Relaxed point defects in Y2SiSeO4 (Pbcm)

Each is one defect in a periodic cell, named by the atoms that it adds and removes. Nearby atoms may have rearranged, and its site needn't be the most stable one. Unless it was free, the lattice is the bulk crystal's, which may come from another functional.

O in place of one Y atom (O65Se16Si16Y31, charge -3), loosely relaxed in r2SCAN:
128
Lattice="0 6.9429 -10.7948 0 6.9429 10.7948 12.02 6.9429 0" pbc="T T T"
O 3.531 9.276 -8.095
Y 5.444 10.447 -8.097
Se 9.345 12.935 -8.097
O 0.271 5.05 -6.654
O 5.799 8.621 -6.694
O 6.273 12.217 -6.701
O 11.625 15.816 -6.645
Y 3.586 8.52 -6.045
Y 2.281 5.153 -5.666
O 1.643 7.342 -5.703
O 4.404 10.742 -5.695
O 10.238 10.87 -5.683
O 7.658 14.355 -5.731
Si 0.685 8.619 -5.472
Si 5.286 12.06 -5.4
Si 11.302 12.078 -5.386
Y 8.318 12.154 -5.377
Y 9.688 15.595 -5.405
Si 6.692 8.596 -5.333
O 1.754 9.851 -5.287
O 4.321 6.444 -5.081
O 10.374 13.384 -5.067
O 7.615 9.908 -5.041
O 0.275 5.054 -4.08
O 6.279 12.073 -4.094
O 11.767 15.54 -4.1
O 5.716 8.505 -4.044
Y 0.806 3.184 -2.766
Se 3.432 4.261 -2.759
Y 5.08 6.721 -2.735
Se 8.616 7.831 -2.669
Y 6.724 10.179 -2.719
Se 9.394 11.31 -2.731
Y 5.082 13.663 -2.664
Y 11.277 13.655 -2.728
Se 8.617 14.779 -2.73
Se 2.428 7.68 -2.558
Y 0.804 10.127 -2.633
Se 3.432 11.211 -2.64
O 5.716 15.448 -1.355
O 0.277 4.982 -1.313
O 6.28 5.131 -1.306
O 5.637 8.529 -1.284
O 11.766 8.597 -1.299
O 0.275 11.997 -1.319
O 6.269 12.059 -1.329
O 11.669 15.536 -1.273
O 7.629 9.916 -0.404
O 10.386 13.382 -0.393
O 7.615 16.851 -0.359
O 4.265 6.355 -0.28
O 10.374 6.441 -0.332
O 1.644 9.857 -0.309
O 4.321 13.385 -0.319
Y 2.305 5.122 -0.176
O 1.753 2.908 -0.115
Y 8.333 12.142 -0.114
Si 6.692 15.539 -0.067
Si 5.287 5.116 0.001
Y 8.319 5.211 -0.022
Si 0.637 8.629 0.04
Si 6.676 8.659 -0.023
Y 9.688 8.652 0.008
Si 5.3 12.13 -0.006
Si 11.281 12.073 -0.029
Y 9.645 15.616 -0.034
Si 11.302 19.021 -0.013
Si 0.686 1.676 0.073
Y 3.623 8.62 0.053
O 4.405 3.799 0.295
O 7.659 7.412 0.332
O 10.22 10.885 0.268
Y 2.281 12.096 0.27
O 1.644 14.285 0.305
O 7.724 14.319 0.257
O 10.238 17.813 0.284
O 1.551 7.343 0.436
O 4.353 10.868 0.37
Y 3.587 15.463 0.644
O 11.627 8.874 1.247
O 6.371 12.194 1.248
O 0.226 5.178 1.279
O 6.274 5.274 1.301
O 5.715 8.782 1.29
O 0.271 11.993 1.256
O 5.799 15.564 1.295
O 11.634 15.681 1.315
Se 2.989 4.919 2.697
Y 0.642 7.038 2.698
Y 6.79 7.137 2.698
Se 3.561 7.232 2.698
Se 8.486 9.536 2.698
Se 2.486 9.948 2.698
Y 11.122 10.518 2.698
Y 5.294 10.64 2.699
Se 9.5 12.991 2.697
Se 3.659 13.166 2.699
Y 6.854 14.006 2.698
Se 8.524 16.414 2.698
Y 11.192 17.597 2.698
O 0.225 5.178 4.116
O 5.715 8.782 4.107
O 6.37 12.195 4.148
O 11.634 15.681 4.081
O 1.551 7.343 4.96
O 4.353 10.869 5.027
O 10.22 10.885 5.127
O 7.724 14.319 5.138
Y 3.624 8.62 5.341
Si 0.637 8.629 5.356
Si 6.676 8.658 5.42
Si 5.3 12.132 5.402
Si 11.281 12.073 5.424
Y 9.645 15.616 5.428
Y 8.333 12.142 5.509
Y 2.304 5.12 5.572
O 4.264 6.356 5.676
O 1.644 9.856 5.706
O 7.628 9.916 5.8
O 10.386 13.382 5.788
O 0.276 4.982 6.708
O 5.636 8.528 6.68
O 6.269 12.061 6.726
O 11.669 15.535 6.669
Se 2.427 7.682 7.954
Y 6.724 10.178 8.114
Se 9.393 11.314 8.125
Y 11.278 13.654 8.123

O in place of one Y atom (O65Se16Si16Y31, charge -5), loosely relaxed in r2SCAN:
128
Lattice="0 6.9429 -10.7948 0 6.9429 10.7948 12.02 6.9429 0" pbc="T T T"
O 1.992 7.675 -9.938
Y 5.171 10.581 -8.185
Y 0.909 7.224 -8.099
Se 9.471 13.012 -8.037
Se 2.386 9.895 -7.89
O 0.354 5.281 -6.684
O 5.686 8.759 -6.691
O 6.353 12.223 -6.688
O 11.704 15.694 -6.662
O 1.689 7.431 -5.728
O 4.4 10.881 -5.7
O 10.377 10.904 -5.712
O 7.682 14.372 -5.711
Y 2.379 5.19 -5.353
Si 0.695 8.672 -5.376
Y 3.674 8.685 -5.379
Si 6.698 8.693 -5.405
Si 5.356 12.158 -5.385
Y 8.379 12.161 -5.397
Si 11.366 12.154 -5.398
Y 9.681 15.642 -5.377
O 7.673 9.954 -5.08
O 10.388 13.412 -5.057
O 4.383 6.467 -5.035
O 1.668 9.909 -4.968
O 0.34 5.141 -4.094
O 5.704 8.619 -4.103
O 6.359 12.112 -4.091
O 11.717 15.519 -4.085
Se 8.555 7.855 -2.756
Se 3.486 4.349 -2.682
Y 5.251 6.737 -2.669
Se 2.613 7.807 -2.719
Y 0.896 10.172 -2.686
Y 6.812 10.234 -2.699
Se 3.509 11.306 -2.695
Se 9.47 11.334 -2.701
Y 11.266 13.682 -2.685
Se 8.644 14.789 -2.709
Y 0.773 3.237 -2.611
Y 5.148 13.758 -2.589
O 11.556 8.785 -1.372
O 0.045 11.664 -1.44
O 5.84 15.529 -1.377
O 0.337 5.173 -1.303
O 6.368 5.161 -1.276
O 5.726 8.64 -1.291
O 6.409 12.03 -1.294
O 11.738 15.517 -1.304
O 0.564 13.749 -0.705
O 1.503 2.927 -0.436
O 10.229 6.437 -0.368
O 1.73 9.892 -0.355
O 4.488 13.375 -0.382
O 4.408 6.507 -0.349
O 7.715 9.944 -0.323
O 10.393 13.427 -0.315
O 7.686 16.883 -0.308
Si 0.778 1.469 -0.068
Y 9.742 8.69 -0.064
Si 11.444 19.231 -0.063
Y 8.413 5.192 0.042
Si 5.378 5.265 0.03
Si 0.727 8.668 -0.011
Y 3.66 8.684 0.019
Si 6.731 8.692 0.007
Si 5.391 12.105 -0.005
Y 8.403 12.18 0.011
Si 11.38 12.165 0.002
Y 2.425 12.617 -0.035
Si 6.655 15.626 0.011
Y 9.69 15.701 -0.022
Y 2.414 4.848 0.126
O 7.696 7.431 0.329
O 7.698 14.379 0.323
O 4.455 4.01 0.428
O 1.671 7.393 0.364
O 4.421 10.869 0.388
O 10.384 10.924 0.356
O 10.4 17.932 0.417
O 11.698 8.63 1.235
O 0.349 5.261 1.308
O 6.393 5.337 1.324
O 5.739 8.753 1.313
O 0.374 12.247 1.306
O 6.393 12.205 1.303
O 11.729 15.715 1.277
O 5.844 15.731 1.403
Y 11.303 10.559 2.649
Y 11.281 17.618 2.626
Se 3.541 6.171 2.688
Y 6.83 7.145 2.704
Y 0.818 7.162 2.662
Se 8.598 9.519 2.717
Se 2.588 9.556 2.703
Y 5.251 10.624 2.693
Se 9.478 12.971 2.697
Y 6.816 14.108 2.668
Se 8.647 16.461 2.716
Se 3.555 13.009 2.808
O 0.298 5.301 4.058
O 5.713 8.75 4.098
O 6.361 12.208 4.121
O 11.722 15.73 4.059
O 1.647 7.42 4.964
O 7.67 14.379 5.037
O 4.384 10.874 5.097
O 10.378 10.892 5.068
Y 2.363 5.141 5.278
Y 3.656 8.641 5.382
Si 0.696 8.686 5.363
Si 6.694 8.68 5.409
Si 5.347 12.146 5.407
Y 8.376 12.162 5.425
Si 11.347 12.167 5.378
Y 9.699 15.623 5.375
O 4.353 6.457 5.697
O 1.684 9.935 5.694
O 7.667 9.938 5.732
O 10.354 13.415 5.681
O 0.351 5.143 6.644
O 11.699 15.555 6.64
O 5.69 8.598 6.693
O 6.343 12.087 6.706
Se 2.492 7.779 7.96
Y 6.779 10.216 8.14
Se 9.377 11.332 8.053
Y 11.379 13.707 8.178

O in place of one Y atom (O65Se16Si16Y31, charge -2, atomic moments summing to 0.7 μB), loosely relaxed in r2SCAN:
128
Lattice="0 6.9429 -10.7948 0 6.9429 10.7948 12.02 6.9429 0" pbc="T T T"
Se 2.732 9.093 -8.263
Y 0.683 7.039 -8.214
Y 5.309 10.54 -8.189
Se 9.528 13.041 -8.103
O 11.76 15.685 -6.773
O 0.321 5.226 -6.703
O 5.713 8.718 -6.677
O 6.361 12.213 -6.707
O 4.354 10.889 -5.787
O 1.676 7.387 -5.72
O 10.347 10.881 -5.707
O 7.697 14.349 -5.725
Si 0.732 8.677 -5.473
Y 9.714 15.595 -5.538
Y 2.368 5.206 -5.417
Si 6.71 8.643 -5.384
Y 3.682 8.697 -5.361
Si 5.333 12.142 -5.425
Y 8.355 12.117 -5.435
Si 11.352 12.122 -5.396
O 1.718 9.943 -5.196
O 4.348 6.46 -5.082
O 7.674 9.911 -5.051
O 10.407 13.408 -5.076
O 11.762 15.594 -4.164
O 0.334 5.097 -4.103
O 5.715 8.56 -4.083
O 6.318 12.072 -4.117
Se 3.526 11.161 -2.753
Se 8.826 15.061 -2.763
Y 0.901 3.244 -2.653
Se 3.545 4.26 -2.735
Y 5.155 6.691 -2.684
Se 2.527 7.762 -2.73
Se 8.735 7.949 -2.709
Y 0.872 10.167 -2.714
Y 6.738 10.238 -2.708
Se 9.316 11.494 -2.72
Y 11.361 13.725 -2.739
Y 5.066 13.705 -2.612
O 0.308 11.979 -1.351
O 5.81 15.451 -1.411
O 0.324 5.147 -1.338
O 6.317 5.157 -1.282
O 5.72 8.566 -1.314
O 11.69 8.582 -1.338
O 6.36 12.035 -1.305
O 11.755 15.551 -1.309
O 1.596 2.953 -0.449
O 1.716 9.92 -0.354
O 7.692 9.915 -0.359
O 4.347 13.29 -0.431
O 10.325 13.425 -0.417
O 10.4 6.419 -0.349
O 4.341 6.464 -0.339
O 7.636 16.864 -0.347
Si 0.731 1.663 -0.054
Y 2.405 12.212 -0.079
Si 11.329 12.197 -0.07
Si 5.334 5.24 0.037
Y 8.359 5.168 0.018
Y 3.666 8.613 0.039
Si 6.728 8.649 -0.025
Si 0.725 8.675 -0.001
Y 9.729 8.651 0.02
Si 5.343 12.101 -0.021
Y 8.36 12.117 0.038
Si 6.64 15.582 -0.033
Y 9.653 15.585 0.024
Si 11.348 19.019 -0.044
Y 2.359 4.868 0.339
O 7.73 7.408 0.292
O 10.386 10.91 0.276
O 1.427 14.152 0.298
O 7.693 14.339 0.267
O 10.315 17.793 0.262
O 1.692 7.425 0.373
O 4.405 10.825 0.362
O 4.431 3.991 0.485
O 6.394 5.342 1.302
O 0.226 5.44 1.262
O 5.741 8.702 1.288
O 11.719 8.748 1.251
O 0.303 12.057 1.275
O 6.335 12.216 1.29
O 11.719 15.713 1.282
O 5.834 15.67 1.363
O 1.664 3.65 2.27
Y 11.436 10.637 2.605
Y 6.825 7.146 2.697
Y 0.827 7.171 2.682
Se 2.601 9.554 2.698
Se 8.583 9.57 2.668
Y 5.256 10.601 2.676
Se 3.424 13.024 2.689
Se 9.477 13.042 2.687
Y 6.812 14.102 2.654
Se 8.571 16.519 2.708
Y 11.227 17.535 2.685
Se 3.516 6.094 2.758
O 0.325 5.32 4.112
O 5.719 8.728 4.088
O 6.332 12.237 4.068
O 11.709 15.727 4.068
O 1.651 7.453 4.96
O 4.381 10.89 5.006
O 10.366 10.87 5.065
O 7.701 14.34 5.081
Y 8.359 12.1 5.316
Y 2.358 5.275 5.445
Si 0.695 8.707 5.367
Y 3.672 8.672 5.368
Si 6.707 8.661 5.399
Si 11.342 12.125 5.388
Si 5.335 12.157 5.37
Y 9.691 15.58 5.35
O 4.359 6.457 5.722
O 1.697 9.938 5.705
O 7.671 9.929 5.698
O 10.384 13.39 5.741
O 11.703 15.588 6.649
O 0.314 5.057 6.69
O 5.694 8.58 6.68
O 6.327 12.094 6.667
Se 2.372 7.602 7.946
Y 6.656 10.215 8.128
Se 9.28 11.472 8.069
Y 11.365 13.708 8.081

O in place of one Y atom (O65Se16Si16Y31, charge -4, atomic moments summing to 0.7 μB), relaxed in r2SCAN:
128
Lattice="0 6.9429 -10.7948 0 6.9429 10.7948 12.02 6.9429 0" pbc="T T T"
O 3.564 9.167 -8.097
Y 5.322 10.495 -8.097
Se 9.347 12.902 -8.097
O 5.8 8.648 -6.7
O 6.284 12.207 -6.693
O 0.248 5.075 -6.648
O 11.646 15.834 -6.642
Y 3.594 8.506 -6.031
Y 2.263 5.136 -5.695
O 1.648 7.341 -5.709
O 4.385 10.766 -5.736
O 10.242 10.856 -5.668
O 7.666 14.351 -5.721
Si 0.693 8.617 -5.464
Si 5.286 12.066 -5.402
Y 8.316 12.139 -5.401
Si 11.29 12.075 -5.375
Y 9.7 15.591 -5.423
Si 6.689 8.604 -5.341
O 1.757 9.843 -5.238
O 4.315 6.435 -5.084
O 10.363 13.381 -5.062
O 7.622 9.904 -5.041
O 0.267 5.051 -4.074
O 5.706 8.514 -4.056
O 6.276 12.06 -4.094
O 11.764 15.529 -4.1
Y 0.827 3.186 -2.754
Se 3.443 4.268 -2.743
Y 5.075 6.722 -2.734
Se 8.616 7.858 -2.677
Y 6.733 10.18 -2.726
Se 3.443 11.215 -2.656
Se 9.38 11.329 -2.734
Y 5.077 13.665 -2.665
Y 11.265 13.658 -2.731
Se 8.616 14.801 -2.722
Se 2.44 7.692 -2.557
Y 0.825 10.128 -2.644
O 0.272 5 -1.317
O 6.276 5.117 -1.305
O 5.649 8.533 -1.287
O 11.763 8.586 -1.299
O 0.267 11.994 -1.325
O 6.256 12.043 -1.323
O 5.705 15.458 -1.342
O 11.684 15.518 -1.279
O 7.662 9.914 -0.423
O 10.351 13.386 -0.415
O 7.622 16.848 -0.358
O 4.27 6.359 -0.297
O 10.363 6.438 -0.337
O 1.65 9.86 -0.326
O 4.315 13.378 -0.315
O 1.758 2.9 -0.162
Y 2.294 5.122 -0.13
Y 8.32 12.134 -0.094
Si 6.689 15.547 -0.058
Si 5.286 5.123 0.003
Y 8.316 5.195 0.002
Si 0.652 8.628 0.033
Y 9.701 8.648 0.025
Si 6.703 8.666 -0.04
Si 5.285 12.117 -0.003
Si 11.26 12.091 -0.047
Y 9.649 15.597 -0.009
Si 11.289 19.017 -0.025
Si 0.693 1.674 0.065
Y 3.641 8.606 0.095
O 4.385 3.822 0.338
O 7.666 7.408 0.322
O 10.221 10.887 0.251
Y 2.263 12.078 0.298
O 1.648 14.283 0.31
O 7.705 14.314 0.263
O 10.241 17.799 0.269
O 1.603 7.366 0.447
O 4.327 10.861 0.378
Y 3.595 15.448 0.632
O 11.647 8.891 1.243
O 0.248 12.017 1.249
O 0.183 5.239 1.26
O 6.284 5.264 1.294
O 5.771 8.843 1.275
O 6.353 12.175 1.251
O 5.8 15.591 1.302
O 11.644 15.665 1.3
Se 2.682 4.799 2.698
Y 0.796 7.057 2.698
Y 6.79 7.144 2.698
Se 3.816 7.24 2.698
Se 8.545 9.521 2.698
Se 2.344 9.976 2.697
Y 5.251 10.627 2.698
Y 11.178 10.557 2.698
Se 9.448 12.954 2.696
Se 3.679 13.127 2.698
Y 6.84 14.013 2.698
Se 8.539 16.413 2.699
Y 11.234 17.576 2.698
O 0.183 5.24 4.135
O 5.771 8.842 4.121
O 6.353 12.175 4.145
O 11.645 15.664 4.096
O 1.603 7.367 4.95
O 4.326 10.861 5.017
O 10.221 10.887 5.143
O 7.704 14.314 5.133
Y 3.641 8.607 5.3
Si 0.652 8.628 5.364
Si 6.703 8.665 5.436
Si 5.284 12.117 5.398
Si 11.259 12.091 5.442
Y 9.649 15.597 5.404
Y 2.294 5.121 5.525
Y 8.32 12.134 5.491
O 4.27 6.359 5.693
O 1.65 9.86 5.722
O 7.661 9.915 5.819
O 10.351 13.387 5.81
O 0.273 5 6.712
O 5.649 8.533 6.683
O 6.256 12.044 6.719
O 11.684 15.518 6.675
Se 2.439 7.692 7.953
Y 6.734 10.179 8.122
Se 9.378 11.333 8.129
Y 11.265 13.657 8.126

O in place of one Si atom (O65Se16Si15Y32, charge -2), loosely relaxed in r2SCAN:
128
Lattice="0 6.9429 -10.7948 0 6.9429 10.7948 12.02 6.9429 0" pbc="T T T"
Y 0.703 7.258 -8.398
Se 2.51 9.587 -8.068
Y 5.205 10.598 -8.132
Se 9.474 13.023 -8.029
O 0.312 5.219 -6.654
O 5.726 8.781 -6.66
O 6.332 12.221 -6.691
O 11.749 15.685 -6.651
O 4.354 10.873 -5.763
O 1.728 7.377 -5.672
O 10.363 10.853 -5.616
O 7.711 14.328 -5.62
Y 9.717 15.538 -5.574
Y 8.361 12.074 -5.451
Y 2.355 5.164 -5.439
Si 0.747 8.63 -5.389
Y 3.682 8.622 -5.431
Si 6.723 8.66 -5.359
Si 5.312 12.139 -5.41
Si 11.362 12.117 -5.331
O 4.372 6.459 -5.058
O 1.742 9.881 -5.041
O 10.396 13.401 -5.036
O 7.741 9.862 -4.922
O 5.709 8.593 -4.075
O 6.285 12.056 -4.106
O 11.797 15.533 -4.072
O 0.338 5.109 -4.037
Se 3.607 4.328 -2.775
Y 5.254 6.736 -2.697
Se 8.584 7.332 -2.739
Y 0.953 10.127 -2.675
Y 6.7 10.28 -2.662
Se 3.546 11.19 -2.683
Se 9.095 11.926 -2.676
Y 11.362 13.733 -2.68
Se 8.99 15.653 -2.672
Se 2.598 7.754 -2.646
Y 5.09 13.637 -2.646
Y 0.848 3.194 -2.455
O 10.73 9.621 -1.932
O 11.656 8.501 -1.473
O 0.309 5.239 -1.28
O 6.337 5.178 -1.264
O 5.768 8.577 -1.292
O 0.301 11.935 -1.33
O 6.294 12.068 -1.264
O 5.673 15.49 -1.327
O 11.781 15.555 -1.26
O 1.821 3.174 -0.509
O 7.749 9.914 -0.44
O 10.392 6.371 -0.34
O 4.37 6.48 -0.315
O 1.732 9.91 -0.305
O 4.336 13.379 -0.33
O 10.359 13.471 -0.289
O 7.57 16.899 -0.254
Y 2.378 5.156 0.005
Si 5.34 5.23 0.035
Y 3.705 8.66 0.035
Si 6.794 8.669 -0.004
Y 9.94 8.675 -0.01
Si 5.32 12.152 0.044
Si 11.351 12.212 0.028
Y 3.266 15.584 0.039
Si 6.607 15.613 0.008
Si 11.342 18.991 -0.023
Y 8.355 5.207 0.063
Si 0.725 8.686 0.05
Y 8.362 12.111 0.108
Y 2.372 12.151 0.114
Y 9.649 15.575 0.209
O 7.646 14.371 0.287
O 10.3 17.776 0.3
O 4.413 3.955 0.387
O 1.687 7.431 0.413
O 7.762 7.429 0.382
O 4.398 10.864 0.402
O 10.351 10.989 0.405
O 1.736 14.154 0.489
O 0.337 5.315 1.321
O 6.349 5.326 1.328
O 5.762 8.744 1.283
O 0.283 12.074 1.303
O 6.351 12.229 1.321
O 5.656 15.646 1.338
O 11.734 15.724 1.343
O 11.426 8.712 1.519
Y 11.285 10.532 2.609
Se 3.499 6.071 2.714
Y 0.827 7.122 2.709
Y 6.817 7.157 2.695
Se 2.599 9.528 2.72
Se 8.446 9.663 2.745
Y 5.287 10.593 2.726
Se 9.488 13.111 2.73
Y 6.733 14.098 2.718
Se 3.554 12.982 2.784
Se 8.54 16.533 2.78
Y 11.262 17.57 2.767
O 0.349 5.209 4.107
O 5.698 8.654 4.135
O 6.348 12.222 4.1
O 11.728 15.693 4.085
O 1.666 7.383 5.012
O 4.414 10.843 5.048
O 7.668 14.343 5.04
O 10.347 10.82 5.098
Y 8.348 12.067 5.299
Y 2.363 5.141 5.351
Y 3.659 8.635 5.383
Si 6.696 8.629 5.441
Si 0.709 8.653 5.393
Si 11.363 12.049 5.39
Si 5.332 12.142 5.39
Y 9.718 15.502 5.367
O 4.311 6.427 5.737
O 1.702 9.891 5.719
O 7.607 9.927 5.739
O 10.397 13.304 5.734
O 11.709 15.438 6.636
O 0.339 5.003 6.693
O 5.692 8.511 6.732
O 6.345 12.096 6.672
Se 2.473 7.694 8.063
Y 6.475 10.267 8.118
Se 9.182 11.346 8.085
Y 11.408 13.639 8.062

O in place of one Si atom (O65Se16Si15Y32, charge -4), loosely relaxed in r2SCAN:
128
Lattice="0 6.9429 -10.7948 0 6.9429 10.7948 12.02 6.9429 0" pbc="T T T"
Y 0.684 7.289 -8.427
Y 5.185 10.604 -8.129
Se 9.449 12.969 -8.054
Se 2.511 9.575 -8.038
O 0.311 5.197 -6.661
O 5.709 8.776 -6.668
O 6.337 12.198 -6.696
O 11.708 15.665 -6.636
O 4.36 10.875 -5.736
O 7.692 14.322 -5.721
O 1.702 7.378 -5.622
O 10.344 10.85 -5.605
Y 8.372 12.09 -5.489
Y 2.349 5.165 -5.385
Si 0.713 8.634 -5.382
Y 3.666 8.622 -5.425
Si 6.707 8.679 -5.366
Si 5.339 12.13 -5.394
Si 11.358 12.11 -5.35
Y 9.692 15.58 -5.398
O 10.375 13.381 -5.06
O 4.41 6.461 -5.017
O 1.7 9.89 -5.027
O 7.701 9.92 -5.014
O 5.679 8.628 -4.09
O 6.344 12.06 -4.101
O 11.737 15.545 -4.068
O 0.314 5.115 -4.043
Se 3.578 4.353 -2.762
Se 8.5 7.76 -2.754
Y 5.294 6.729 -2.689
Y 0.868 10.193 -2.677
Y 6.735 10.216 -2.656
Se 3.54 11.231 -2.686
Y 11.364 13.73 -2.693
Se 8.617 14.677 -2.684
Se 2.586 7.797 -2.642
Se 9.345 11.647 -2.56
Y 5.201 13.668 -2.64
Y 0.661 3.077 -2.386
O 10.395 10.201 -2.242
O 11.746 8.306 -1.475
O 6.367 5.138 -1.282
O 0.288 5.267 -1.261
O 5.753 8.612 -1.264
O 0.328 11.983 -1.302
O 6.353 12.06 -1.258
O 5.675 15.519 -1.301
O 11.73 15.564 -1.277
O 1.778 3.178 -0.482
O 7.747 9.95 -0.382
O 10.342 6.373 -0.339
O 4.414 6.48 -0.342
Y 10.066 8.766 -0.265
O 1.703 9.915 -0.326
O 4.383 13.38 -0.33
O 7.614 16.852 -0.313
O 10.352 13.491 -0.198
Y 2.382 5.168 -0.075
Si 5.36 5.208 0.015
Y 8.38 5.235 -0.021
Si 0.704 8.685 0.029
Y 3.707 8.666 0.039
Si 6.81 8.683 0.012
Si 5.348 12.138 0.032
Y 3.287 15.623 -0.011
Si 6.609 15.603 0.032
Y 9.632 15.634 0
Si 11.342 19.029 -0.02
Y 2.386 12.174 0.1
Si 11.359 12.245 0.067
Y 8.369 12.126 0.194
O 10.335 17.794 0.346
O 4.401 3.956 0.368
O 1.673 7.429 0.377
O 7.734 7.409 0.37
O 4.403 10.865 0.38
O 10.37 10.997 0.395
O 7.625 14.364 0.379
O 1.814 14.171 0.521
O 0.347 5.315 1.348
O 6.361 5.288 1.312
O 5.768 8.755 1.296
O 0.285 12.129 1.304
O 6.343 12.21 1.341
O 11.719 15.713 1.318
O 5.661 15.683 1.356
O 11.396 8.72 1.485
Y 11.229 10.502 2.632
Se 3.505 6.068 2.692
Y 0.836 7.126 2.7
Y 6.832 7.156 2.682
Se 2.608 9.518 2.691
Y 5.288 10.59 2.745
Y 6.738 14.09 2.741
Se 8.558 16.483 2.746
Y 11.249 17.553 2.72
Se 8.425 9.656 2.803
Se 3.567 12.968 2.827
Se 9.454 13.038 2.782
O 0.346 5.248 4.107
O 5.69 8.688 4.141
O 6.364 12.2 4.141
O 11.73 15.693 4.069
O 1.684 7.4 5.012
O 4.41 10.848 5.081
O 10.375 10.837 5.086
O 7.647 14.349 5.057
Y 2.369 5.17 5.368
Si 6.703 8.621 5.427
Si 0.709 8.663 5.379
Y 3.669 8.662 5.434
Si 5.349 12.127 5.43
Y 8.376 12.077 5.392
Si 11.363 12.088 5.392
Y 9.699 15.532 5.39
O 4.353 6.432 5.73
O 1.703 9.903 5.68
O 10.364 13.326 5.735
O 7.661 9.875 5.817
O 11.706 15.45 6.617
O 0.359 5.062 6.68
O 5.706 8.533 6.724
O 6.378 12.054 6.707
Se 2.573 7.736 8.034
Y 6.745 10.185 8.13
Se 9.42 11.211 8.113
Y 11.275 13.637 8.1

O in place of one Si atom (O65Se16Si15Y32, charge -6), loosely relaxed in r2SCAN:
128
Lattice="0 6.9429 -10.7948 0 6.9429 10.7948 12.02 6.9429 0" pbc="T T T"
Y 0.712 7.14 -8.354
Y 5.148 10.564 -8.108
Se 9.411 12.965 -8.061
Se 2.661 9.3 -7.793
O 0.312 5.266 -6.728
O 5.697 8.783 -6.657
O 6.313 12.2 -6.673
O 11.77 15.655 -6.632
O 4.34 10.886 -5.682
O 10.375 10.874 -5.738
O 7.696 14.317 -5.748
Y 9.698 15.619 -5.561
Y 2.392 5.19 -5.531
O 1.709 7.347 -5.54
Si 6.709 8.682 -5.386
Si 5.319 12.14 -5.37
Y 8.362 12.119 -5.402
Si 11.353 12.145 -5.42
Si 0.72 8.609 -5.342
Y 3.682 8.662 -5.237
O 4.425 6.491 -5.133
O 7.7 9.93 -5.066
O 10.353 13.395 -5.098
O 1.658 9.889 -4.936
O 0.302 5.149 -4.11
O 5.73 8.628 -4.07
O 6.33 12.067 -4.081
O 11.706 15.507 -4.06
Y 5.415 6.736 -2.689
Se 8.479 7.783 -2.742
Y 0.757 10.196 -2.688
Y 6.849 10.204 -2.659
Se 3.495 11.165 -2.697
Se 9.438 11.319 -2.721
Y 11.143 13.705 -2.735
Se 8.565 14.812 -2.747
Y 0.447 3.237 -2.612
Se 2.634 7.709 -2.616
Y 5.161 13.681 -2.607
O 11.42 8.662 -1.517
O 2.123 3.479 -1.444
O 0.171 5.298 -1.294
O 5.752 8.597 -1.277
O 0.298 12.041 -1.326
O 6.354 12.026 -1.273
O 5.664 15.543 -1.349
O 11.687 15.512 -1.286
O 6.359 5.131 -1.249
O 4.369 6.449 -0.374
O 1.63 9.95 -0.374
O 4.377 13.35 -0.386
O 10.163 13.449 -0.352
O 10.349 6.404 -0.32
O 7.709 9.919 -0.328
O 7.592 16.85 -0.314
Y 2.229 5.209 -0.108
Y 2.84 2.038 -0.025
Si 5.297 5.18 0.016
Y 8.345 5.194 -0.002
Si 0.67 8.697 0.007
Y 3.674 8.682 -0.022
Si 6.762 8.651 0.026
Si 5.325 12.108 0.006
Y 2.366 12.246 -0.019
Si 11.241 12.294 0.029
Si 6.554 15.606 0.007
Y 9.565 15.613 -0.019
Si 11.324 19.031 -0.032
Y 9.933 8.674 0.051
Y 8.331 12.091 0.139
O 4.321 3.938 0.343
O 4.385 10.83 0.331
O 7.566 14.35 0.314
O 10.314 17.798 0.327
O 7.711 7.385 0.368
O 1.697 7.495 0.358
O 10.4 10.953 0.368
O 1.673 14.196 0.472
O 1.418 3.505 0.885
O 6.298 5.264 1.319
O 0.14 5.668 1.311
O 5.699 8.684 1.285
O 0.271 12.085 1.286
O 6.315 12.194 1.315
O 11.681 15.712 1.294
O 5.682 15.705 1.372
O 11.398 8.555 1.568
Y 11.972 10.461 2.375
Se 3.416 5.973 2.715
Y 6.782 7.129 2.701
Y 0.857 7.198 2.714
Se 2.584 9.489 2.703
Y 5.297 10.579 2.745
Se 3.497 12.881 2.684
Se 9.359 13.037 2.718
Y 6.687 14.063 2.733
Se 8.539 16.482 2.693
Y 11.203 17.544 2.685
Se 8.376 9.621 2.753
O 0.361 5.23 4.115
O 5.649 8.626 4.148
O 11.714 15.705 4.052
O 6.317 12.188 4.157
O 4.405 10.843 4.854
O 1.658 7.437 5.035
O 7.664 14.375 5.022
O 10.343 10.837 5.175
Y 8.362 12.074 5.278
Y 9.664 15.532 5.309
Si 6.69 8.597 5.415
Si 0.678 8.69 5.37
Si 11.34 12.089 5.381
Y 2.345 5.219 5.466
Y 3.659 8.727 5.504
Si 5.33 12.062 5.546
O 1.638 9.948 5.715
O 10.359 13.362 5.667
O 4.329 6.444 5.75
O 7.61 9.889 5.761
O 11.636 15.51 6.591
O 0.317 5.109 6.693
O 5.71 8.48 6.715
O 6.58 12.22 6.656
Se 4.034 11.159 7.602
Se 2.438 7.633 8.029
Y 6.788 10.208 8.085
Se 9.459 11.312 8.148
Y 11.225 13.767 8.153
